Relaxed structures from a DFT study of O3 adsorbed on Ir(111) precovered with 3.1 acac per nm²

They can include metastable forms and reference structures, such as a clean host or a free molecule. Learned potentials proposed many of the starting structures, and made any amorphous part.

A slab (C25H35Ir150O13), relaxed in rev-vdW-DF2 with the first 100 atoms held:
223
Lattice="13.643 0 0 -6.8215 11.8152 0 0 0 30" pbc="T T F"
Ir 1.364 0.788 6
Ir 4.093 0.788 6
Ir 6.821 0.788 6
Ir 9.55 0.788 6
Ir 12.279 0.788 6
Ir 0 3.151 6
Ir 2.729 3.151 6
Ir 5.457 3.151 6
Ir 8.186 3.151 6
Ir 10.914 3.151 6
Ir -1.364 5.514 6
Ir 1.364 5.514 6
Ir 4.093 5.514 6
Ir 6.822 5.514 6
Ir 9.55 5.514 6
Ir -2.729 7.877 6
Ir 0 7.877 6
Ir 2.729 7.877 6
Ir 5.457 7.877 6
Ir 8.186 7.877 6
Ir -4.093 10.24 6
Ir -1.364 10.24 6
Ir 1.364 10.24 6
Ir 4.093 10.24 6
Ir 6.822 10.24 6
Ir 0 0 8.228
Ir 2.729 0 8.228
Ir 5.457 0 8.228
Ir 8.186 0 8.228
Ir 10.914 0 8.228
Ir -1.364 2.363 8.228
Ir 1.364 2.363 8.228
Ir 4.093 2.363 8.228
Ir 6.822 2.363 8.228
Ir 9.55 2.363 8.228
Ir -2.729 4.726 8.228
Ir 0 4.726 8.228
Ir 2.729 4.726 8.228
Ir 5.457 4.726 8.228
Ir 8.186 4.726 8.228
Ir -4.093 7.089 8.228
Ir -1.364 7.089 8.228
Ir 1.364 7.089 8.228
Ir 4.093 7.089 8.228
Ir 6.821 7.089 8.228
Ir -5.457 9.452 8.228
Ir -2.729 9.452 8.228
Ir 0 9.452 8.228
Ir 2.729 9.452 8.228
Ir 5.457 9.452 8.228
Ir 0 1.575 10.456
Ir 2.729 1.575 10.456
Ir 5.457 1.575 10.456
Ir 8.186 1.575 10.456
Ir 10.914 1.575 10.456
Ir -1.364 3.938 10.456
Ir 1.364 3.938 10.456
Ir 4.093 3.938 10.456
Ir 6.822 3.938 10.456
Ir 9.55 3.938 10.456
Ir -2.729 6.301 10.456
Ir 0 6.301 10.456
Ir 2.729 6.301 10.456
Ir 5.457 6.301 10.456
Ir 8.186 6.301 10.456
Ir -4.093 8.665 10.456
Ir -1.364 8.665 10.456
Ir 1.364 8.665 10.456
Ir 4.093 8.665 10.456
Ir 6.821 8.665 10.456
Ir -5.457 11.027 10.456
Ir -2.729 11.027 10.456
Ir 0 11.027 10.456
Ir 2.729 11.027 10.456
Ir 5.457 11.027 10.456
Ir 1.364 0.788 12.684
Ir 4.093 0.788 12.684
Ir 6.821 0.788 12.684
Ir 9.55 0.788 12.684
Ir 12.279 0.788 12.684
Ir 0 3.151 12.684
Ir 2.729 3.151 12.684
Ir 5.457 3.151 12.684
Ir 8.186 3.151 12.684
Ir 10.914 3.151 12.684
Ir -1.364 5.514 12.684
Ir 1.364 5.514 12.684
Ir 4.093 5.514 12.684
Ir 6.822 5.514 12.684
Ir 9.55 5.514 12.684
Ir -2.729 7.877 12.684
Ir 0 7.877 12.684
Ir 2.729 7.877 12.684
Ir 5.457 7.877 12.684
Ir 8.186 7.877 12.684
Ir -4.093 10.24 12.684
Ir -1.364 10.24 12.684
Ir 1.364 10.24 12.684
Ir 4.093 10.24 12.684
Ir 6.822 10.24 12.684
Ir 5.435 0 14.923
Ir 8.176 0.001 14.859
Ir 10.932 0 14.879
Ir 1.38 2.342 14.912
Ir 6.824 2.365 14.898
Ir 9.552 2.355 14.915
Ir 12.27 2.358 14.884
Ir -0.025 4.724 14.91
Ir 2.726 4.731 14.896
Ir 5.456 4.72 14.936
Ir 8.177 4.729 14.945
Ir -4.1 7.102 14.895
Ir -1.388 7.081 14.941
Ir 1.348 7.09 14.92
Ir 4.093 7.08 14.895
Ir 6.824 7.099 14.926
Ir -0.013 9.442 14.902
Ir 2.715 9.442 14.883
Ir -5.45 9.474 14.931
Ir 5.476 9.458 14.921
Ir -6.805 11.812 14.928
Ir -4.055 11.802 14.907
Ir 4.093 2.357 14.962
Ir 10.891 4.722 14.958
Ir -2.721 9.469 14.963
Ir 1.357 3.936 17.021
Ir 4.078 8.691 17.036
Ir 0.039 11.043 17.026
Ir 2.714 11.018 17.027
Ir 8.194 1.52 17.097
Ir 10.909 1.532 17.119
Ir -0.057 1.643 17.147
Ir 4.057 3.949 17.117
Ir 9.519 3.889 17.119
Ir -1.357 3.952 17.096
Ir 6.782 3.98 17.104
Ir -2.76 6.281 17.109
Ir 0.019 6.287 17.11
Ir 2.739 6.316 17.13
Ir 5.466 6.315 17.103
Ir -1.318 8.639 17.148
Ir -4.118 8.682 17.099
Ir 1.409 8.681 17.106
Ir 6.797 8.665 17.115
Ir 5.456 11.015 17.101
Ir -5.458 11.1 17.124
Ir 2.696 1.579 17.164
Ir 5.531 1.622 17.183
Ir 8.221 6.334 17.182
Ir -2.651 11.015 17.216
O 2.406 1.031 19.03
O -1.022 3.567 19.046
O -2.552 10.965 19.008
O -5.177 11.615 19.013
C 7.805 1.711 19.138
C -0.778 2.209 19.128
C 6.344 2.244 19.138
O 6.441 3.634 19.069
O -3.259 6.256 19.076
C 9.092 6.76 19.14
C 11.468 1.496 19.163
O 9.313 3.619 19.208
O 3.648 3.999 19.231
O -0.224 6.258 19.211
O 5.31 6.556 19.221
C -4.424 8.314 19.156
O 6.921 8.916 19.195
O 1.296 8.976 19.243
O 5.245 11 19.194
C 2.916 6.298 19.26
C -1.078 8.505 19.284
C 4.187 6.979 19.621
H 7.862 0.752 19.677
H 2.075 6.824 19.726
H -3.533 8.595 19.728
C 0.156 9.206 19.734
C 11.544 0.177 19.767
H 10.836 2.148 19.773
C 8.655 2.737 19.805
C 2.992 4.912 19.779
C -0.907 7.119 19.815
C 8.05 8.941 19.752
H -1.917 9.015 19.771
H 7.992 5.151 20.109
H 5.257 0.685 20.154
H 4.5 2.277 20.246
H 1.06 2.391 20.245
C 5.463 1.758 20.27
C 8.293 6.181 20.299
C 0.073 1.934 20.352
H 0.226 0.859 20.512
H 7.368 6.75 20.456
H 3.253 8.673 20.546
H 5.058 8.685 20.567
C 4.16 8.063 20.659
H -0.78 10.797 20.794
H 1.2 4.668 20.872
C 0.064 10.105 20.928
C 2.287 4.622 21.069
C -5.5 9.533 21.124
H -4.697 10.286 21.119
H 1 10.657 21.078
H 3.104 11.631 21.091
H 5.945 1.943 21.249
H -0.44 2.376 21.229
H -1.622 5.705 21.234
H 8.91 6.218 21.218
C -1.348 6.768 21.208
C 4.199 11.763 21.156
C 8.682 2.797 21.307
H 2.548 3.627 21.449
H 7.195 10.004 21.414
H -2.195 7.387 21.529
H 7.769 3.326 21.634
H 4.627 10.851 21.589
H 9.555 3.363 21.658
H 4.136 7.594 21.661
H 11.214 0.813 21.805
H 8.657 1.794 21.753
H 2.517 5.396 21.818
H -0.151 9.506 21.831
H -0.508 6.934 21.907
H 8.413 8.748 21.851

A slab (C25H35Ir150O13), relaxed in rev-vdW-DF2 with the first 100 atoms held:
223
Lattice="13.643 0 0 -6.8215 11.8152 0 0 0 30" pbc="T T F"
Ir 1.364 0.788 6
Ir 4.093 0.788 6
Ir 6.821 0.788 6
Ir 9.55 0.788 6
Ir 12.279 0.788 6
Ir 0 3.151 6
Ir 2.729 3.151 6
Ir 5.457 3.151 6
Ir 8.186 3.151 6
Ir 10.914 3.151 6
Ir -1.364 5.514 6
Ir 1.364 5.514 6
Ir 4.093 5.514 6
Ir 6.822 5.514 6
Ir 9.55 5.514 6
Ir -2.729 7.877 6
Ir 0 7.877 6
Ir 2.729 7.877 6
Ir 5.457 7.877 6
Ir 8.186 7.877 6
Ir -4.093 10.24 6
Ir -1.364 10.24 6
Ir 1.364 10.24 6
Ir 4.093 10.24 6
Ir 6.822 10.24 6
Ir 0 0 8.228
Ir 2.729 0 8.228
Ir 5.457 0 8.228
Ir 8.186 0 8.228
Ir 10.914 0 8.228
Ir -1.364 2.363 8.228
Ir 1.364 2.363 8.228
Ir 4.093 2.363 8.228
Ir 6.822 2.363 8.228
Ir 9.55 2.363 8.228
Ir -2.729 4.726 8.228
Ir 0 4.726 8.228
Ir 2.729 4.726 8.228
Ir 5.457 4.726 8.228
Ir 8.186 4.726 8.228
Ir -4.093 7.089 8.228
Ir -1.364 7.089 8.228
Ir 1.364 7.089 8.228
Ir 4.093 7.089 8.228
Ir 6.821 7.089 8.228
Ir -5.457 9.452 8.228
Ir -2.729 9.452 8.228
Ir 0 9.452 8.228
Ir 2.729 9.452 8.228
Ir 5.457 9.452 8.228
Ir 0 1.575 10.456
Ir 2.729 1.575 10.456
Ir 5.457 1.575 10.456
Ir 8.186 1.575 10.456
Ir 10.914 1.575 10.456
Ir -1.364 3.938 10.456
Ir 1.364 3.938 10.456
Ir 4.093 3.938 10.456
Ir 6.822 3.938 10.456
Ir 9.55 3.938 10.456
Ir -2.729 6.301 10.456
Ir 0 6.301 10.456
Ir 2.729 6.301 10.456
Ir 5.457 6.301 10.456
Ir 8.186 6.301 10.456
Ir -4.093 8.665 10.456
Ir -1.364 8.665 10.456
Ir 1.364 8.665 10.456
Ir 4.093 8.665 10.456
Ir 6.821 8.665 10.456
Ir -5.457 11.027 10.456
Ir -2.729 11.027 10.456
Ir 0 11.027 10.456
Ir 2.729 11.027 10.456
Ir 5.457 11.027 10.456
Ir 1.364 0.788 12.684
Ir 4.093 0.788 12.684
Ir 6.821 0.788 12.684
Ir 9.55 0.788 12.684
Ir 12.279 0.788 12.684
Ir 0 3.151 12.684
Ir 2.729 3.151 12.684
Ir 5.457 3.151 12.684
Ir 8.186 3.151 12.684
Ir 10.914 3.151 12.684
Ir -1.364 5.514 12.684
Ir 1.364 5.514 12.684
Ir 4.093 5.514 12.684
Ir 6.822 5.514 12.684
Ir 9.55 5.514 12.684
Ir -2.729 7.877 12.684
Ir 0 7.877 12.684
Ir 2.729 7.877 12.684
Ir 5.457 7.877 12.684
Ir 8.186 7.877 12.684
Ir -4.093 10.24 12.684
Ir -1.364 10.24 12.684
Ir 1.364 10.24 12.684
Ir 4.093 10.24 12.684
Ir 6.822 10.24 12.684
Ir 5.46 0.013 14.907
Ir 8.188 0.015 14.883
Ir 10.909 0.004 14.935
Ir 1.373 2.333 14.909
Ir 4.084 2.343 14.944
Ir 6.817 2.362 14.949
Ir 12.273 2.36 14.892
Ir -2.714 4.724 14.926
Ir -0.011 4.737 14.901
Ir 2.733 4.729 14.895
Ir 5.456 4.716 14.938
Ir 8.192 4.727 14.938
Ir -4.088 7.092 14.891
Ir -1.356 7.094 14.875
Ir 1.362 7.099 14.88
Ir 4.092 7.091 14.936
Ir 6.816 7.082 14.906
Ir -5.45 9.462 14.943
Ir -2.735 9.456 14.907
Ir -0.002 9.452 14.879
Ir 2.73 9.478 14.937
Ir -4.071 11.791 14.907
Ir 6.828 11.797 14.949
Ir 9.54 2.38 14.96
Ir 5.437 9.447 14.954
Ir 1.368 3.931 17.016
Ir 2.716 6.263 17.039
Ir -1.361 8.643 17.021
Ir 2.657 1.539 17.141
Ir 5.442 1.589 17.112
Ir 10.921 1.581 17.131
Ir 4.07 3.918 17.092
Ir 6.83 3.925 17.126
Ir -1.325 3.991 17.085
Ir 9.561 3.967 17.136
Ir -2.69 6.331 17.093
Ir 8.144 6.33 17.057
Ir 4.076 8.648 17.145
Ir 1.341 8.674 17.073
Ir 6.802 8.656 17.063
Ir -2.678 10.975 17.121
Ir -0.002 11.007 17.057
Ir 5.461 11.014 17.133
Ir 2.724 11.07 17.129
Ir 8.171 1.533 17.187
Ir -0.049 1.655 17.16
Ir 0.039 6.35 17.223
Ir 5.442 6.279 17.205
Ir -4.093 8.622 17.187
Ir -5.461 11.038 17.174
O 2.448 0.988 19.018
O -1.027 3.637 19.036
O 2.269 6.089 19.008
O 8.191 6.888 19.014
O -5.123 11.589 19.045
O 5.317 1.449 19.082
C -0.746 2.283 19.137
C -3.073 6.604 19.138
C 1.061 6.747 19.143
C -4.265 7.598 19.126
C 1.316 8.275 19.121
O -2.333 11.061 19.078
C 0.044 11.426 19.105
O 2.396 11.451 19.107
C 8.108 0.493 19.16
C 11.516 1.546 19.169
O 3.921 3.992 19.163
O 6.999 4.173 19.213
O 9.756 4.31 19.237
O 5.35 11.057 19.221
C 5.359 5.936 19.335
O 3.715 8.656 19.255
C 5.485 0.14 19.559
H -2.234 7.095 19.649
H 0.473 8.762 19.631
H 0.247 10.494 19.651
C 11.68 0.237 19.813
H 10.836 2.182 19.753
C 4.283 4.988 19.826
C 6.543 5.154 19.842
C 10.276 5.306 19.799
C 2.589 8.624 19.805
H 5.289 6.884 19.889
H 9.048 2.168 20.191
H 1.12 2.624 20.157
H -0.013 5.189 20.174
H -5.192 9.246 20.158
H -3.417 9.271 20.216
C 8.193 1.492 20.296
C 0.177 2.086 20.324
H 7.283 2.1 20.316
C 0.303 6.228 20.347
C -4.298 8.613 20.251
H 0.415 1.032 20.509
H -0.575 6.854 20.555
C 5.273 0.157 21.079
H -0.318 2.514 21.218
H 2.715 4.762 21.24
C 3.773 5.049 21.239
C 10.632 5.141 21.248
C 7.063 5.399 21.229
H 0.953 6.257 21.241
H -4.329 8.098 21.232
C 11.419 0.083 21.282
H 4.245 0.498 21.268
H 8.281 0.946 21.257
H -1.915 5.058 21.315
C 2.545 8.895 21.281
H 7.988 4.836 21.386
H 7.233 6.474 21.377
H 1.96 9.814 21.447
H 3.515 11.773 21.424
H -1.429 10.956 21.483
H 5.979 0.831 21.577
H 10.189 4.225 21.66
H 3.904 6.044 21.682
H 3.556 9.023 21.687
H 5.121 11.014 21.67
H 11.727 0.982 21.833
H -3.312 6.021 21.836
H 2.019 8.081 21.804
H 4.314 4.308 21.852
H 6.324 5.069 21.975

A slab (C25H35Ir150O13), relaxed in rev-vdW-DF2 with the first 100 atoms held:
223
Lattice="13.643 0 0 -6.8215 11.8152 0 0 0 30" pbc="T T F"
Ir 1.364 0.788 6
Ir 4.093 0.788 6
Ir 6.821 0.788 6
Ir 9.55 0.788 6
Ir 12.279 0.788 6
Ir 0 3.151 6
Ir 2.729 3.151 6
Ir 5.457 3.151 6
Ir 8.186 3.151 6
Ir 10.914 3.151 6
Ir -1.364 5.514 6
Ir 1.364 5.514 6
Ir 4.093 5.514 6
Ir 6.822 5.514 6
Ir 9.55 5.514 6
Ir -2.729 7.877 6
Ir 0 7.877 6
Ir 2.729 7.877 6
Ir 5.457 7.877 6
Ir 8.186 7.877 6
Ir -4.093 10.24 6
Ir -1.364 10.24 6
Ir 1.364 10.24 6
Ir 4.093 10.24 6
Ir 6.822 10.24 6
Ir 0 0 8.228
Ir 2.729 0 8.228
Ir 5.457 0 8.228
Ir 8.186 0 8.228
Ir 10.914 0 8.228
Ir -1.364 2.363 8.228
Ir 1.364 2.363 8.228
Ir 4.093 2.363 8.228
Ir 6.822 2.363 8.228
Ir 9.55 2.363 8.228
Ir -2.729 4.726 8.228
Ir 0 4.726 8.228
Ir 2.729 4.726 8.228
Ir 5.457 4.726 8.228
Ir 8.186 4.726 8.228
Ir -4.093 7.089 8.228
Ir -1.364 7.089 8.228
Ir 1.364 7.089 8.228
Ir 4.093 7.089 8.228
Ir 6.821 7.089 8.228
Ir -5.457 9.452 8.228
Ir -2.729 9.452 8.228
Ir 0 9.452 8.228
Ir 2.729 9.452 8.228
Ir 5.457 9.452 8.228
Ir 0 1.575 10.456
Ir 2.729 1.575 10.456
Ir 5.457 1.575 10.456
Ir 8.186 1.575 10.456
Ir 10.914 1.575 10.456
Ir -1.364 3.938 10.456
Ir 1.364 3.938 10.456
Ir 4.093 3.938 10.456
Ir 6.822 3.938 10.456
Ir 9.55 3.938 10.456
Ir -2.729 6.301 10.456
Ir 0 6.301 10.456
Ir 2.729 6.301 10.456
Ir 5.457 6.301 10.456
Ir 8.186 6.301 10.456
Ir -4.093 8.665 10.456
Ir -1.364 8.665 10.456
Ir 1.364 8.665 10.456
Ir 4.093 8.665 10.456
Ir 6.821 8.665 10.456
Ir -5.457 11.027 10.456
Ir -2.729 11.027 10.456
Ir 0 11.027 10.456
Ir 2.729 11.027 10.456
Ir 5.457 11.027 10.456
Ir 1.364 0.788 12.684
Ir 4.093 0.788 12.684
Ir 6.821 0.788 12.684
Ir 9.55 0.788 12.684
Ir 12.279 0.788 12.684
Ir 0 3.151 12.684
Ir 2.729 3.151 12.684
Ir 5.457 3.151 12.684
Ir 8.186 3.151 12.684
Ir 10.914 3.151 12.684
Ir -1.364 5.514 12.684
Ir 1.364 5.514 12.684
Ir 4.093 5.514 12.684
Ir 6.822 5.514 12.684
Ir 9.55 5.514 12.684
Ir -2.729 7.877 12.684
Ir 0 7.877 12.684
Ir 2.729 7.877 12.684
Ir 5.457 7.877 12.684
Ir 8.186 7.877 12.684
Ir -4.093 10.24 12.684
Ir -1.364 10.24 12.684
Ir 1.364 10.24 12.684
Ir 4.093 10.24 12.684
Ir 6.822 10.24 12.684
Ir 5.46 0.013 14.907
Ir 8.188 0.015 14.883
Ir 10.909 0.004 14.935
Ir 1.373 2.333 14.909
Ir 4.085 2.343 14.944
Ir 6.817 2.362 14.949
Ir 12.273 2.36 14.892
Ir -2.714 4.723 14.926
Ir -0.011 4.736 14.901
Ir 2.733 4.729 14.895
Ir 5.456 4.716 14.938
Ir 8.191 4.727 14.938
Ir -4.088 7.092 14.891
Ir -1.356 7.094 14.875
Ir 1.362 7.099 14.88
Ir 4.092 7.091 14.936
Ir 6.816 7.082 14.906
Ir -5.45 9.462 14.943
Ir -2.735 9.456 14.907
Ir -0.002 9.452 14.879
Ir 2.73 9.478 14.937
Ir -4.071 11.791 14.907
Ir 6.828 11.797 14.949
Ir 9.54 2.38 14.961
Ir 5.437 9.446 14.954
Ir 1.368 3.931 17.016
Ir 2.716 6.263 17.039
Ir -1.361 8.643 17.021
Ir 2.657 1.539 17.141
Ir 5.442 1.589 17.112
Ir 10.921 1.58 17.131
Ir 4.07 3.918 17.092
Ir 6.83 3.926 17.127
Ir -1.325 3.99 17.085
Ir 9.561 3.967 17.136
Ir -2.69 6.331 17.093
Ir 8.143 6.33 17.057
Ir 4.075 8.648 17.145
Ir 1.341 8.673 17.073
Ir 6.802 8.655 17.064
Ir -2.678 10.974 17.121
Ir -0.002 11.006 17.057
Ir 5.461 11.013 17.133
Ir 2.724 11.07 17.129
Ir 8.171 1.533 17.186
Ir -0.049 1.655 17.16
Ir 0.038 6.349 17.222
Ir 5.442 6.279 17.205
Ir -4.093 8.622 17.187
Ir -5.461 11.038 17.174
O 2.447 0.987 19.018
O -1.026 3.636 19.036
O 2.269 6.089 19.008
O 8.191 6.887 19.014
O -5.123 11.588 19.045
O 5.317 1.449 19.083
C -0.746 2.283 19.137
C -3.074 6.604 19.138
C 1.06 6.747 19.143
C -4.265 7.598 19.126
C 1.314 8.274 19.12
O -2.332 11.061 19.079
C 0.045 11.427 19.105
O 2.396 11.451 19.106
C 8.109 0.494 19.16
C 11.517 1.545 19.168
O 3.921 3.993 19.163
O 6.998 4.174 19.213
O 9.756 4.309 19.237
O 5.351 11.057 19.221
C 5.358 5.936 19.335
O 3.713 8.657 19.256
C 5.486 0.141 19.559
H -2.234 7.095 19.649
H 0.469 8.76 19.63
H 0.247 10.494 19.65
C 11.681 0.237 19.813
H 10.837 2.181 19.753
C 4.282 4.989 19.826
C 6.543 5.155 19.842
C 10.276 5.305 19.798
C 2.586 8.626 19.805
H 5.288 6.885 19.888
H 9.049 2.17 20.187
H 1.121 2.623 20.158
H -0.013 5.188 20.176
H -5.192 9.246 20.158
H -3.416 9.271 20.215
C 8.195 1.493 20.295
C 0.177 2.086 20.325
H 7.284 2.101 20.316
C 0.302 6.227 20.347
C -4.297 8.613 20.251
H 0.415 1.032 20.511
H -0.576 6.853 20.554
C 5.274 0.157 21.079
H -0.317 2.515 21.218
H 2.713 4.765 21.238
C 3.771 5.051 21.238
C 10.631 5.14 21.248
C 7.061 5.4 21.229
H 0.953 6.259 21.242
H -4.328 8.098 21.232
C 11.422 0.082 21.283
H 4.248 0.502 21.269
H 8.285 0.948 21.256
H -1.915 5.061 21.316
C 2.541 8.896 21.281
H 7.985 4.836 21.387
H 7.232 6.475 21.376
H 1.947 9.809 21.448
H 3.519 11.758 21.423
H -1.43 10.956 21.482
H 5.983 0.829 21.577
H 10.19 4.222 21.659
H 3.902 6.047 21.681
H 3.55 9.034 21.686
H 5.135 11.022 21.672
H 11.716 0.986 21.833
H -3.317 6.019 21.836
H 2.023 8.077 21.804
H 4.311 4.311 21.852
H 6.321 5.072 21.975

A slab (C25H35Ir150O13), relaxed in rev-vdW-DF2 with the first 100 atoms held:
223
Lattice="13.643 0 0 -6.8215 11.8152 0 0 0 30" pbc="T T F"
Ir 1.364 0.788 6
Ir 4.093 0.788 6
Ir 6.821 0.788 6
Ir 9.55 0.788 6
Ir 12.279 0.788 6
Ir 0 3.151 6
Ir 2.729 3.151 6
Ir 5.457 3.151 6
Ir 8.186 3.151 6
Ir 10.914 3.151 6
Ir -1.364 5.514 6
Ir 1.364 5.514 6
Ir 4.093 5.514 6
Ir 6.822 5.514 6
Ir 9.55 5.514 6
Ir -2.729 7.877 6
Ir 0 7.877 6
Ir 2.729 7.877 6
Ir 5.457 7.877 6
Ir 8.186 7.877 6
Ir -4.093 10.24 6
Ir -1.364 10.24 6
Ir 1.364 10.24 6
Ir 4.093 10.24 6
Ir 6.822 10.24 6
Ir 0 0 8.228
Ir 2.729 0 8.228
Ir 5.457 0 8.228
Ir 8.186 0 8.228
Ir 10.914 0 8.228
Ir -1.364 2.363 8.228
Ir 1.364 2.363 8.228
Ir 4.093 2.363 8.228
Ir 6.822 2.363 8.228
Ir 9.55 2.363 8.228
Ir -2.729 4.726 8.228
Ir 0 4.726 8.228
Ir 2.729 4.726 8.228
Ir 5.457 4.726 8.228
Ir 8.186 4.726 8.228
Ir -4.093 7.089 8.228
Ir -1.364 7.089 8.228
Ir 1.364 7.089 8.228
Ir 4.093 7.089 8.228
Ir 6.821 7.089 8.228
Ir -5.457 9.452 8.228
Ir -2.729 9.452 8.228
Ir 0 9.452 8.228
Ir 2.729 9.452 8.228
Ir 5.457 9.452 8.228
Ir 0 1.575 10.456
Ir 2.729 1.575 10.456
Ir 5.457 1.575 10.456
Ir 8.186 1.575 10.456
Ir 10.914 1.575 10.456
Ir -1.364 3.938 10.456
Ir 1.364 3.938 10.456
Ir 4.093 3.938 10.456
Ir 6.822 3.938 10.456
Ir 9.55 3.938 10.456
Ir -2.729 6.301 10.456
Ir 0 6.301 10.456
Ir 2.729 6.301 10.456
Ir 5.457 6.301 10.456
Ir 8.186 6.301 10.456
Ir -4.093 8.665 10.456
Ir -1.364 8.665 10.456
Ir 1.364 8.665 10.456
Ir 4.093 8.665 10.456
Ir 6.821 8.665 10.456
Ir -5.457 11.027 10.456
Ir -2.729 11.027 10.456
Ir 0 11.027 10.456
Ir 2.729 11.027 10.456
Ir 5.457 11.027 10.456
Ir 1.364 0.788 12.684
Ir 4.093 0.788 12.684
Ir 6.821 0.788 12.684
Ir 9.55 0.788 12.684
Ir 12.279 0.788 12.684
Ir 0 3.151 12.684
Ir 2.729 3.151 12.684
Ir 5.457 3.151 12.684
Ir 8.186 3.151 12.684
Ir 10.914 3.151 12.684
Ir -1.364 5.514 12.684
Ir 1.364 5.514 12.684
Ir 4.093 5.514 12.684
Ir 6.822 5.514 12.684
Ir 9.55 5.514 12.684
Ir -2.729 7.877 12.684
Ir 0 7.877 12.684
Ir 2.729 7.877 12.684
Ir 5.457 7.877 12.684
Ir 8.186 7.877 12.684
Ir -4.093 10.24 12.684
Ir -1.364 10.24 12.684
Ir 1.364 10.24 12.684
Ir 4.093 10.24 12.684
Ir 6.822 10.24 12.684
Ir 0.005 0.012 14.914
Ir 2.731 0.008 14.886
Ir 10.923 0.008 14.926
Ir -1.354 2.38 14.897
Ir 1.37 2.37 14.949
Ir 4.075 2.365 14.918
Ir 6.826 2.357 14.885
Ir 9.575 2.355 14.932
Ir -0.003 4.737 14.927
Ir 2.725 4.719 14.914
Ir 5.449 4.725 14.888
Ir 8.178 4.713 14.935
Ir -1.384 7.087 14.893
Ir 1.349 7.08 14.892
Ir 4.094 7.093 14.888
Ir 6.819 7.078 14.89
Ir 9.533 7.074 14.941
Ir -5.446 9.45 14.916
Ir -2.739 9.449 14.94
Ir 5.45 9.448 14.891
Ir -0.015 9.466 14.922
Ir 2.739 9.452 14.898
Ir -1.38 11.799 14.916
Ir 1.37 11.803 14.922
Ir 10.898 4.726 14.958
Ir 5.449 1.57 17.017
Ir 2.738 6.32 17.038
Ir 1.379 8.654 17.031
Ir 6.831 8.651 17.027
Ir 8.175 1.571 17.102
Ir 10.945 1.552 17.106
Ir 1.403 3.946 17.123
Ir 6.813 3.874 17.064
Ir 9.549 3.922 17.125
Ir -1.343 3.969 17.115
Ir -2.755 6.318 17.142
Ir 0.035 6.331 17.086
Ir 5.443 6.313 17.113
Ir 8.141 6.295 17.134
Ir -4.128 8.684 17.136
Ir -5.455 11.044 17.056
Ir -2.712 10.996 17.139
Ir 0.027 11.041 17.139
Ir 2.752 10.998 17.107
Ir 5.483 11.017 17.075
Ir -0.026 1.586 17.197
Ir 2.719 1.59 17.158
Ir 4.133 3.965 17.185
Ir -1.332 8.631 17.167
Ir 4.095 8.645 17.167
O 6.284 3.558 19.036
O 2.724 1.318 19.13
O 11.425 1.524 19.08
C 5.075 4.248 19.123
C 5.395 5.771 19.125
O -0.112 6.818 19.06
C -1.175 7.702 19.116
O 5.69 10.743 19.147
O -2.922 11.115 19.132
C 8.283 1.556 19.221
C -0.926 2.018 19.156
C -1.048 3.583 19.173
O 9.355 3.715 19.235
O 1.257 4.202 19.21
C -2.489 6.844 19.18
O -4.188 8.531 19.247
O -0.04 11.515 19.226
H 9.169 0.884 19.294
O 7.783 6.18 19.304
C 4.192 8.872 19.302
O 2.674 10.736 19.256
O -4.183 11.701 19.46
H -1.961 3.835 19.738
H 4.571 6.254 19.671
C 5.405 9.641 19.684
C 7.176 0.752 19.796
C 0.133 4.197 19.779
H -2.28 5.938 19.77
C 6.674 5.986 19.849
C -3.539 7.625 19.829
H 4.191 7.915 19.833
C 3.056 9.676 19.806
C 8.821 2.783 19.878
H -0.042 9.289 19.988
H 3.953 2.705 20.14
H -0.03 0.363 20.227
C -0.954 8.726 20.21
C -0.164 1.442 20.337
C 4.214 3.764 20.27
H 3.279 4.339 20.311
H -1.78 9.449 20.274
H 0.831 1.896 20.428
H 7.204 8.767 20.382
C 6.291 9.213 20.816
H 1.924 8.262 20.918
H 5.54 0.467 21.119
C 6.465 1.056 21.083
H 6.224 2.125 21.138
C 2.405 9.242 21.086
H 4.746 3.882 21.233
C 0.091 4.703 21.192
H -0.823 8.216 21.186
H -0.748 1.633 21.26
C -3.77 7.434 21.299
C 9.003 2.859 21.373
H -0.808 5.314 21.352
H 0.987 5.297 21.412
C 6.652 5.857 21.352
H 1.646 9.963 21.41
H 6.615 10.101 21.38
H 9.631 6.379 21.491
H 5.809 8.491 21.486
H 9.66 3.704 21.615
H 6.797 4.791 21.587
H 9.461 1.923 21.732
H -4.572 8.088 21.664
H 5.68 6.151 21.768
H 7.458 6.427 21.823
H -2.843 7.662 21.849
H 7.103 0.795 21.945
H 8.047 2.981 21.898
H 0.04 3.844 21.883
H 3.163 9.106 21.875
